Relaxed structures from a DFT study of Ge on Sn's site in Zn2SnO4 (P4122)

They can include metastable forms and reference structures, such as a clean host or a free molecule. Learned potentials proposed many of the starting structures, and made any amorphous part.

A periodic cell (GeO64Sn15Zn32), relaxed in HSE06:
112
Lattice="6.133 6.133 -8.6148 6.133 -6.133 -8.6148 -6.133 6.133 -8.6148" pbc="T T T"
Zn 4.738 6.131 -23.693
O 4.551 3.195 -21.626
O 4.558 6.054 -21.589
Zn 6.137 4.752 -21.542
O 7.723 3.204 -21.448
Zn 4.574 7.685 -20.464
O 2.935 4.549 -19.476
Sn 7.584 3.069 -19.387
O 6.209 4.556 -19.43
O 6.221 1.572 -19.339
O 9.076 1.587 -19.292
O 2.924 7.718 -19.293
O 2.973 1.579 -19.16
Zn 4.571 4.556 -18.304
O 7.694 0.08 -17.283
O 1.696 0.174 -17.251
Zn 6.089 1.384 -17.256
O 1.678 2.868 -17.292
O 7.713 2.931 -17.329
O 1.576 6.205 -17.277
O 1.589 9.083 -17.322
O 10.705 0.08 -17.182
O 4.435 0.174 -17.216
Zn 0.043 1.386 -17.208
Sn 9.199 1.443 -17.232
Ge 3.066 1.46 -17.233
O 4.453 2.868 -17.173
O 4.556 6.205 -17.187
Zn 0.001 7.516 -17.228
Sn 3.065 7.582 -17.233
Zn 1.561 4.556 -16.161
Zn 7.679 4.578 -16.161
O 3.159 1.578 -15.305
O 9.322 1.587 -15.173
O 3.209 7.718 -15.172
Zn 4.698 0.003 -15.121
O -0.089 1.573 -15.126
O 6.031 1.565 -15.149
Sn 4.654 3.05 -15.119
Sn -1.453 3.069 -15.078
O 6.037 4.539 -15.053
Zn -1.386 6.135 -15.075
Zn 4.748 6.128 -15.082
O -0.071 7.705 -15.126
Sn -1.433 9.201 -15.077
O 3.21 -1.584 -14.983
O 9.336 -1.588 -14.983
O 3.196 4.548 -14.989
O -0.077 4.557 -15.035
O -0.065 10.7 -15.043
Zn 7.658 1.548 -14.014
Zn 1.56 1.55 -14.042
Zn 1.558 7.685 -14.001
O 4.56 -2.932 -13.015
O 4.557 -0.07 -12.987
O -1.592 3.204 -13.017
O 4.529 3.18 -13.046
O 4.564 6.05 -12.973
O -1.581 6.065 -12.962
Sn 9.199 -1.45 -12.922
Sn 3.071 -1.442 -12.923
Zn 6.131 -1.39 -12.92
O 1.58 -0.068 -12.888
O 7.701 -0.083 -12.878
Sn 3.066 4.683 -12.929
Zn 6.134 4.742 -12.931
Zn -0.005 4.752 -12.923
O 1.575 6.054 -12.876
O 7.736 -2.952 -12.804
O 1.581 3.195 -12.838
O 7.704 3.201 -12.834
Zn 4.572 1.551 -11.851
Zn -1.561 7.683 -11.808
O 2.937 -1.58 -10.865
O -3.212 4.548 -10.867
O 2.929 4.545 -10.867
O 6.228 -1.594 -10.798
Zn 1.385 0.002 -10.775
Zn 7.517 -0.005 -10.768
Sn 1.432 3.068 -10.773
Sn 7.567 3.063 -10.769
O 0.063 4.567 -10.808
O 6.217 4.573 -10.807
Zn 1.394 6.131 -10.772
O 6.234 -4.568 -10.701
Sn 7.611 -3.084 -10.732
O 0.07 1.572 -10.724
O 2.926 1.587 -10.678
O 6.202 1.57 -10.721
Zn 4.586 -1.555 -9.689
Zn -1.582 4.628 -9.684
Zn 4.58 4.583 -9.692
O 1.573 0.076 -8.668
O 1.584 2.933 -8.712
O 4.559 0.076 -8.567
Zn -0.002 1.383 -8.622
Sn 3.066 1.446 -8.617
O 4.552 -3.201 -8.522
O -1.59 2.95 -8.527
O 4.549 2.933 -8.523
Zn -4.552 4.629 -7.552
Zn 1.552 4.583 -7.543
O 3.206 1.587 -6.557
O -0.07 1.571 -6.515
Sn -1.435 3.065 -6.465
O 3.195 -1.581 -6.37
O -0.086 4.574 -6.429
Zn 1.56 1.551 -5.384
Sn 3.062 -1.442 -4.312
O 1.575 -0.07 -4.248
Zn -1.526 1.547 -3.222
Zn 1.432 0.003 -2.115

A periodic cell (GeO64Sn15Zn32, charge +1, net moment 1 μB), relaxed in HSE06:
112
Lattice="6.133 6.133 -8.6148 6.133 -6.133 -8.6148 -6.133 6.133 -8.6148" pbc="T T T"
O 6.059 4.582 -23.66
Zn 4.721 6.134 -23.661
O 4.544 3.2 -21.626
O 4.556 6.061 -21.589
O 7.716 3.205 -21.45
Zn 6.138 4.753 -21.541
Zn 4.575 7.69 -20.451
O 2.931 4.541 -19.469
Sn 7.57 3.077 -19.394
O 6.198 4.561 -19.433
O 6.215 1.571 -19.324
O 9.07 1.596 -19.29
O 2.923 7.707 -19.293
O 2.956 1.575 -19.145
Zn 4.572 4.563 -18.302
O 7.735 0.078 -17.282
O 1.704 0.156 -17.251
Zn 6.099 1.369 -17.257
O 1.6 2.828 -17.273
O 7.697 2.939 -17.33
O 1.574 6.195 -17.28
O 1.586 9.073 -17.323
O 10.769 0.131 -17.213
O 4.455 0.151 -17.221
Zn 0.061 1.437 -17.208
Ge 3.086 1.402 -17.228
Sn 9.191 1.482 -17.237
O 4.396 2.859 -17.179
O 4.554 6.199 -17.186
Zn 0.003 7.518 -17.228
Sn 3.065 7.575 -17.232
Zn 7.665 4.593 -16.162
Zn 1.543 4.591 -16.132
O 3.158 1.556 -15.313
O -0.081 1.576 -15.18
O 6.033 1.563 -15.17
O 9.34 1.579 -15.182
O 3.21 7.711 -15.171
Zn 4.71 -0.01 -15.111
Sn 4.644 3.043 -15.123
Sn -1.466 3.091 -15.076
O 6.024 4.533 -15.058
Zn -1.395 6.15 -15.069
Zn 4.748 6.127 -15.085
O -0.07 7.71 -15.128
Sn -1.43 9.205 -15.079
O 3.215 -1.591 -14.982
O 9.348 -1.564 -14.989
O 3.185 4.538 -14.993
O -0.086 4.564 -15.027
Zn 1.579 1.547 -14.039
Zn 7.655 1.547 -14.016
Zn 1.559 7.685 -14.005
O 4.527 3.176 -13.054
O 4.561 -2.936 -13.011
O 4.557 -0.074 -12.987
O -1.589 3.198 -13.023
O 4.565 6.049 -12.969
O -1.586 6.068 -12.958
Sn 9.197 -1.45 -12.921
Sn 3.066 -1.443 -12.924
Zn 6.127 -1.39 -12.921
O 1.576 -0.066 -12.896
O 7.701 -0.087 -12.881
Sn 3.065 4.68 -12.932
Zn 6.133 4.735 -12.938
Zn -0.007 4.759 -12.917
O 1.577 6.056 -12.876
O 7.733 -2.969 -12.801
O 1.58 3.192 -12.845
O 7.704 3.2 -12.839
Zn 4.569 1.55 -11.853
Zn 4.565 7.678 -11.853
Zn -1.559 7.684 -11.808
O 2.928 -1.578 -10.867
O -3.206 4.535 -10.869
O 2.936 4.548 -10.87
O 6.23 -1.609 -10.799
Zn 1.384 0.006 -10.776
Zn 7.508 -0.005 -10.769
Sn 7.569 3.048 -10.772
Sn 1.435 3.067 -10.776
O 0.071 4.569 -10.809
O 6.229 4.569 -10.813
Zn 1.4 6.131 -10.778
Sn 7.622 -3.08 -10.745
O 0.071 1.573 -10.724
O 2.926 1.588 -10.68
O 6.197 1.565 -10.722
O 6.211 -4.582 -10.644
Zn 4.579 -1.53 -9.7
Zn -1.572 4.597 -9.69
Zn 4.596 4.558 -9.724
O 1.574 0.081 -8.67
O 1.584 2.936 -8.715
O 4.56 0.085 -8.565
Zn -0.004 1.381 -8.624
Sn 3.066 1.453 -8.619
O 4.54 -3.178 -8.521
O -1.588 2.938 -8.525
O 4.545 2.952 -8.525
Zn -4.553 4.608 -7.543
Zn 1.551 4.572 -7.544
O 3.209 1.596 -6.558
O -0.068 1.564 -6.515
Sn -1.432 3.056 -6.464
O 3.182 -1.574 -6.37
O -0.079 4.566 -6.426
Zn 1.561 1.537 -5.395
Sn 3.062 -1.443 -4.313
O 1.572 -0.066 -4.228
Zn 1.455 -0.026 -2.103

A periodic cell (GeO64Sn15Zn32, charge +2), relaxed in DD-RSH-CAM:
112
Lattice="6.133 6.133 -8.6148 6.133 -6.133 -8.6148 -6.133 6.133 -8.6148" pbc="T T T"
Zn 4.747 6.131 -23.711
O 4.541 3.204 -21.637
O 4.56 6.044 -21.609
Zn 6.14 4.747 -21.542
O 7.733 3.196 -21.428
Zn 4.579 7.666 -20.47
O 2.934 4.547 -19.497
Sn 7.595 3.071 -19.391
O 6.235 4.554 -19.441
O 6.208 1.586 -19.263
O 9.072 1.598 -19.272
O 2.924 7.724 -19.283
O 2.964 1.645 -19.104
Zn 4.594 4.633 -18.362
O 7.669 0.125 -17.263
O 1.632 2.869 -17.297
O 7.74 2.96 -17.332
O 1.575 6.206 -17.282
O 1.602 9.043 -17.34
O 10.727 0.125 -17.199
Sn 9.198 1.445 -17.231
Zn 6.235 1.587 -17.193
Ge 3.065 1.746 -17.231
O 4.498 2.869 -17.164
O 4.555 6.206 -17.18
Sn 3.065 7.555 -17.231
Zn 1.536 4.633 -16.1
Zn 1.6 10.528 -16.035
O 3.166 1.645 -15.358
O 5.965 1.542 -15.192
O -0.078 1.586 -15.199
O 9.323 1.598 -15.19
O 3.206 7.724 -15.179
Sn -1.465 3.071 -15.07
Sn 4.657 3.082 -15.062
Zn -1.401 6.149 -15.072
Zn 4.742 6.135 -15.07
O -0.081 7.72 -15.122
Sn -1.448 9.199 -15.077
O 9.342 -1.587 -14.986
Zn 4.627 0.01 -15.029
O 3.196 4.547 -14.965
O 6.031 4.534 -15.048
O -0.105 4.554 -15.02
O -0.073 10.688 -15.047
O 3.219 -1.616 -14.927
Zn 7.658 1.535 -14.013
Zn 1.528 1.553 -14.021
Zn 1.551 7.666 -13.991
O 4.572 -2.933 -13.004
O 4.541 -0.077 -12.974
O -1.603 3.195 -13.033
O 4.521 3.189 -13.031
O 4.565 6.033 -12.956
Sn 3.077 -1.46 -12.891
Zn 6.127 -1.39 -12.935
Sn 9.203 -1.443 -12.943
O 1.594 -0.086 -12.899
O 7.698 -0.1 -12.891
Zn -0.01 4.746 -12.92
Sn 3.06 4.69 -12.904
Zn 6.136 4.743 -12.912
O -1.596 6.047 -12.948
O 1.57 6.044 -12.853
O 7.742 -2.943 -12.816
O 1.589 3.204 -12.825
O 7.691 3.2 -12.843
Zn 4.567 1.55 -11.826
Zn -1.531 7.686 -11.826
O 2.93 -1.587 -10.863
O -3.223 4.517 -10.92
O 2.921 4.546 -10.861
Sn 7.605 -3.052 -10.785
O 6.231 -1.599 -10.8
Zn 1.398 0.016 -10.775
Zn 7.52 0.002 -10.777
Sn 1.446 3.066 -10.77
Sn 7.566 3.053 -10.784
O 0.07 4.555 -10.8
O 6.273 4.599 -10.771
Zn 1.383 6.131 -10.75
O 6.298 -4.591 -10.655
O 0.079 1.586 -10.724
O 2.92 1.597 -10.665
O 6.214 1.576 -10.721
Zn -1.603 4.395 -9.812
Zn 4.577 -1.506 -9.688
Zn 4.596 4.588 -9.689
Zn 6.028 -4.546 -8.654
O 1.579 0.107 -8.67
O 1.587 2.94 -8.722
O 4.551 0.107 -8.562
Zn 0.002 1.394 -8.619
Zn 6.128 1.394 -8.613
Sn 3.065 1.467 -8.616
O -3.81 6.07 -8.598
O -2.326 6.07 -8.634
O 4.523 -3.173 -8.514
O -1.605 2.91 -8.507
O 4.544 2.941 -8.511
Zn 1.553 -1.506 -7.544
Zn 1.533 4.588 -7.544
O 3.21 1.597 -6.567
O -0.084 1.576 -6.511
O -0.143 4.599 -6.462
O 3.2 -1.587 -6.37
Sn -1.436 3.053 -6.448
Zn 1.563 1.55 -5.406
Sn 3.054 -1.461 -4.342
O 1.589 -0.077 -4.258
Zn -1.528 1.535 -3.22
Zn 1.503 0.01 -2.203

A periodic cell (GeO64Sn15Zn32), relaxed in DD-RSH-CAM:
112
Lattice="6.133 6.133 -8.6148 6.133 -6.133 -8.6148 -6.133 6.133 -8.6148" pbc="T T T"
Zn 4.727 6.132 -23.693
O 4.544 3.195 -21.637
O 4.552 6.037 -21.588
Zn 6.137 4.74 -21.541
O 7.731 3.203 -21.437
Zn 4.581 7.679 -20.463
O 2.936 4.541 -19.487
Sn 7.594 3.068 -19.387
O 6.226 4.551 -19.429
O 6.238 1.578 -19.339
O 9.076 1.595 -19.281
O 2.925 7.727 -19.282
O 2.974 1.587 -19.148
Zn 4.575 4.562 -18.305
O 7.7 0.097 -17.282
O 1.703 0.19 -17.25
Zn 6.087 1.396 -17.257
O 1.687 2.868 -17.301
O 7.722 2.932 -17.34
O 1.581 6.223 -17.276
O 1.597 9.083 -17.333
O 10.699 0.097 -17.183
O 4.429 0.191 -17.216
Zn 0.045 1.398 -17.207
Ge 3.066 1.466 -17.233
Sn 9.199 1.452 -17.232
O 4.444 2.868 -17.164
O 4.55 6.223 -17.188
Zn 0.001 7.528 -17.228
Sn 3.065 7.591 -17.233
Zn 1.556 4.562 -16.16
Zn 7.673 4.584 -16.162
O 3.158 1.586 -15.317
O 9.322 1.595 -15.184
O 3.208 7.727 -15.183
Zn 4.685 0.004 -15.12
O -0.106 1.578 -15.126
O 6.012 1.571 -15.149
Sn 4.642 3.05 -15.121
Sn -1.462 3.069 -15.078
O 6.018 4.533 -15.057
Zn -1.398 6.135 -15.075
Zn 4.736 6.128 -15.082
O -0.089 7.711 -15.125
Sn -1.444 9.201 -15.077
O 3.21 -1.591 -14.972
O 9.335 -1.596 -14.972
O 3.195 4.54 -14.978
O -0.094 4.551 -15.036
O -0.083 10.694 -15.043
Zn 1.552 1.544 -14.043
Zn 7.652 1.541 -14.014
Zn 1.551 7.679 -14.002
O 4.519 3.179 -13.058
O 4.552 -2.932 -13.026
O 4.551 -0.088 -12.983
O -1.6 3.203 -13.028
O -1.586 6.048 -12.961
O 4.559 6.032 -12.972
Sn 3.07 -1.452 -12.922
Sn 9.199 -1.46 -12.922
Zn 6.131 -1.402 -12.919
O 1.585 -0.086 -12.889
O 7.706 -0.101 -12.879
Zn -0.005 4.74 -12.923
Sn 3.066 4.673 -12.929
Zn 6.133 4.73 -12.932
O 1.58 6.037 -12.877
O 7.745 -2.954 -12.792
O 1.589 3.195 -12.827
O 7.712 3.201 -12.823
Zn 4.578 1.546 -11.852
Zn -1.553 7.677 -11.807
O 2.937 -1.588 -10.876
O -3.212 4.541 -10.879
O 2.93 4.537 -10.879
O 6.247 -1.599 -10.794
Zn 1.397 0.002 -10.774
Zn 7.53 -0.005 -10.767
Sn 1.442 3.068 -10.773
Sn 7.577 3.064 -10.769
O 0.081 4.561 -10.807
O 6.235 4.566 -10.805
Zn 1.405 6.131 -10.772
O 6.253 -4.562 -10.702
Sn 7.623 -3.084 -10.729
O 0.088 1.578 -10.725
O 2.926 1.595 -10.667
O 6.219 1.576 -10.722
Zn 4.592 -1.549 -9.689
Zn -1.578 4.633 -9.687
Zn 4.586 4.588 -9.692
O 1.579 0.094 -8.666
O 1.592 2.934 -8.723
O 4.553 0.094 -8.569
Zn -0.002 1.395 -8.622
Sn 3.066 1.455 -8.617
O 4.544 -3.201 -8.511
O -1.598 2.949 -8.516
O 4.54 2.934 -8.512
Zn -4.557 4.634 -7.549
Zn 1.546 4.588 -7.543
O 3.206 1.595 -6.568
O -0.088 1.577 -6.513
Sn -1.445 3.065 -6.465
O 3.195 -1.589 -6.36
O -0.103 4.567 -6.431
Zn 1.554 1.545 -5.384
Sn 3.062 -1.451 -4.314
O 1.581 -0.088 -4.251
Zn -1.52 1.541 -3.221
Zn 1.444 0.004 -2.115

A periodic cell (GeO64Sn15Zn32, charge +1, net moment 1 μB), relaxed in DD-RSH-CAM:
112
Lattice="6.133 6.133 -8.6148 6.133 -6.133 -8.6148 -6.133 6.133 -8.6148" pbc="T T T"
O 6.021 4.614 -23.682
Zn 4.751 6.189 -23.488
O 4.544 3.202 -21.646
Zn 6.137 4.715 -21.515
O 4.547 6.03 -21.512
O 7.721 3.207 -21.443
O 2.927 4.53 -19.481
Sn 7.581 3.072 -19.399
O 6.218 4.548 -19.423
O 6.239 1.576 -19.339
O 9.08 1.601 -19.259
O 2.923 7.72 -19.279
O 2.969 1.583 -19.147
Zn 4.565 4.567 -18.299
O 7.721 0.109 -17.277
Zn 6.068 1.392 -17.267
O 1.699 2.883 -17.302
O 7.696 2.964 -17.338
O 1.574 6.227 -17.278
O 1.593 9.088 -17.34
O 1.703 0.204 -17.241
O 4.435 0.179 -17.219
Ge 3.09 1.455 -17.238
Sn 9.135 1.527 -17.222
O 4.448 2.856 -17.163
O 4.541 6.223 -17.187
Sn 3.059 7.595 -17.229
Zn 0.155 1.513 -17.143
Zn 1.564 4.582 -16.162
O 3.164 1.582 -15.323
O 9.37 1.532 -15.2
O 6.022 1.569 -15.156
O 3.204 7.727 -15.183
Zn 4.692 -0.001 -15.116
O -0.107 1.575 -15.129
Sn 4.646 3.047 -15.118
Sn -1.457 3.082 -15.075
O 6.012 4.535 -15.052
Zn 4.731 6.131 -15.085
Zn -1.392 6.153 -15.073
O -0.092 7.736 -15.131
Sn -1.446 9.225 -15.087
O 3.206 -1.595 -14.972
O 9.361 -1.542 -14.984
O 3.195 4.538 -14.989
O -0.094 4.555 -15.043
Zn 1.58 1.541 -14.029
Zn 7.637 1.525 -13.999
Zn 1.55 7.679 -14.007
O 4.511 3.174 -13.061
O 4.549 -2.933 -13.025
O 4.549 -0.092 -12.989
O -1.603 3.199 -13.034
O -1.59 6.046 -12.972
O 4.554 6.03 -12.967
Sn 3.07 -1.453 -12.925
Sn 9.189 -1.472 -12.911
Zn 6.123 -1.411 -12.917
O 1.577 -0.093 -12.891
O 7.705 -0.111 -12.875
Zn -0.006 4.745 -12.919
Sn 3.061 4.673 -12.949
Zn 6.135 4.734 -12.949
O 1.58 6.039 -12.879
O 7.741 -2.964 -12.789
O 1.58 3.193 -12.835
O 7.723 3.187 -12.833
Zn 4.576 1.533 -11.864
Zn -1.556 1.565 -11.812
Zn -1.555 7.671 -11.812
O 2.928 -1.593 -10.875
O -3.212 4.54 -10.881
O 2.922 4.523 -10.9
O 6.241 -1.613 -10.793
Zn 1.391 0.001 -10.772
Zn 7.52 -0.012 -10.76
Sn 1.435 3.062 -10.777
Sn 7.593 3.051 -10.78
O 0.084 4.563 -10.809
O 6.245 4.551 -10.834
Zn 1.406 6.13 -10.777
Sn 7.619 -3.093 -10.731
O 0.087 1.577 -10.717
O 2.928 1.597 -10.667
O 6.214 1.58 -10.726
O 6.23 -4.577 -10.649
Zn 4.585 4.376 -9.849
Zn 4.587 -1.542 -9.699
Zn -1.578 4.62 -9.688
O 4.56 6.171 -8.762
O 1.568 0.097 -8.667
O 1.599 2.941 -8.727
O 4.545 0.086 -8.562
Zn -0.012 1.401 -8.62
Sn 3.056 1.448 -8.617
Zn 6.132 1.391 -8.616
O 4.548 -3.237 -8.51
O -1.599 2.945 -8.514
O 4.54 2.922 -8.523
Zn -4.555 4.635 -7.553
Zn 1.523 -1.521 -7.534
Zn 1.539 4.585 -7.543
O 3.207 1.616 -6.571
O -0.091 1.576 -6.514
Sn -1.446 3.064 -6.463
O 3.19 -1.609 -6.362
O -0.101 4.565 -6.429
Zn 1.549 1.541 -5.39
Sn 3.053 -1.45 -4.31
O 1.577 -0.086 -4.251
Zn -1.52 1.541 -3.229
Zn 1.445 -0.002 -2.106

A periodic cell (GeO64Sn15Zn32, charge +1, net moment 1 μB), relaxed in HSE06:
112
Lattice="6.133 6.133 -8.6148 6.133 -6.133 -8.6148 -6.133 6.133 -8.6148" pbc="T T T"
O 6.042 4.61 -23.681
Zn 4.748 6.175 -23.549
O 4.548 3.202 -21.635
O 7.712 3.208 -21.453
Zn 6.136 4.724 -21.519
O 4.555 6.049 -21.546
O 2.929 4.538 -19.472
Sn 7.573 3.074 -19.396
O 6.201 4.556 -19.423
O 6.222 1.568 -19.334
O 9.08 1.591 -19.276
O 2.922 7.711 -19.29
O 2.965 1.576 -19.158
Zn 4.564 4.559 -18.296
O 7.727 0.084 -17.28
O 10.736 0.061 -17.273
Zn 6.08 1.376 -17.264
O 1.676 2.87 -17.29
O 7.696 2.958 -17.33
O 1.567 6.207 -17.281
O 1.586 9.085 -17.33
O 1.689 0.182 -17.246
O 4.441 0.16 -17.22
Ge 3.084 1.444 -17.235
Zn 0.124 1.485 -17.163
Sn 9.152 1.509 -17.229
O 4.449 2.856 -17.174
O 4.549 6.203 -17.187
Sn 3.061 7.583 -17.229
Zn 1.565 4.575 -16.16
O 3.16 1.571 -15.31
O 9.364 1.537 -15.19
O 6.039 1.559 -15.159
O 3.203 7.716 -15.172
Zn 4.698 -0.003 -15.116
O -0.091 1.57 -15.136
Sn 4.653 3.043 -15.119
Sn -1.449 3.085 -15.068
O 6.03 4.538 -15.05
Zn 4.741 6.128 -15.086
Zn -1.382 6.152 -15.071
O -0.073 7.724 -15.133
Sn -1.437 9.217 -15.089
O 3.206 -1.59 -14.983
O 9.353 -1.546 -14.997
O 3.195 4.542 -14.996
O -0.077 4.564 -15.04
Zn 1.58 1.546 -14.03
Zn 7.648 1.536 -14.006
Zn 1.557 7.685 -14.005
O 4.523 3.175 -13.051
O 4.557 -2.934 -13.015
O 4.556 -0.074 -12.989
O -1.593 3.201 -13.018
O 4.561 6.048 -12.971
O -1.582 6.067 -12.971
Sn 9.189 -1.46 -12.913
Sn 3.068 -1.444 -12.926
Zn 6.122 -1.397 -12.919
O 1.569 -0.076 -12.891
O 7.697 -0.092 -12.878
Sn 3.062 4.681 -12.943
Zn 6.132 4.741 -12.945
Zn -0.006 4.755 -12.918
O 1.573 6.055 -12.88
O 7.731 -2.968 -12.801
O 1.576 3.194 -12.844
O 7.713 3.189 -12.842
Zn 4.569 1.545 -11.858
Zn -1.561 1.566 -11.823
Zn -1.562 7.68 -11.811
O 2.931 -1.586 -10.864
O -3.212 4.543 -10.873
O 2.928 4.543 -10.879
O 6.224 -1.611 -10.796
Zn 1.381 0.002 -10.775
Zn 7.51 -0.012 -10.764
Sn 1.432 3.066 -10.776
Sn 7.578 3.051 -10.778
O 0.067 4.571 -10.807
O 6.227 4.567 -10.826
Zn 1.398 6.13 -10.781
Sn 7.614 -3.09 -10.736
O 0.071 1.572 -10.72
O 2.926 1.589 -10.679
O 6.198 1.567 -10.725
O 6.204 -4.591 -10.65
Zn 4.585 4.463 -9.788
Zn 4.58 -1.544 -9.698
Zn -1.582 4.612 -9.688
O 1.564 0.081 -8.67
O 1.588 2.939 -8.716
O 4.554 0.073 -8.562
Zn -0.012 1.387 -8.622
Sn 3.059 1.443 -8.619
Zn 6.132 1.383 -8.618
O 4.566 -3.232 -8.522
O -1.591 2.945 -8.526
O 4.548 2.935 -8.533
Zn -4.552 4.625 -7.556
Zn 1.531 -1.532 -7.539
Zn 1.542 4.574 -7.543
O 3.206 1.605 -6.561
O -0.074 1.566 -6.517
Sn -1.44 3.06 -6.465
O 3.189 -1.599 -6.375
O -0.087 4.571 -6.427
Zn 1.555 1.54 -5.394
Sn 3.058 -1.442 -4.314
O 1.569 -0.07 -4.244
Zn -1.538 1.544 -3.236
Zn 1.439 -0.009 -2.107
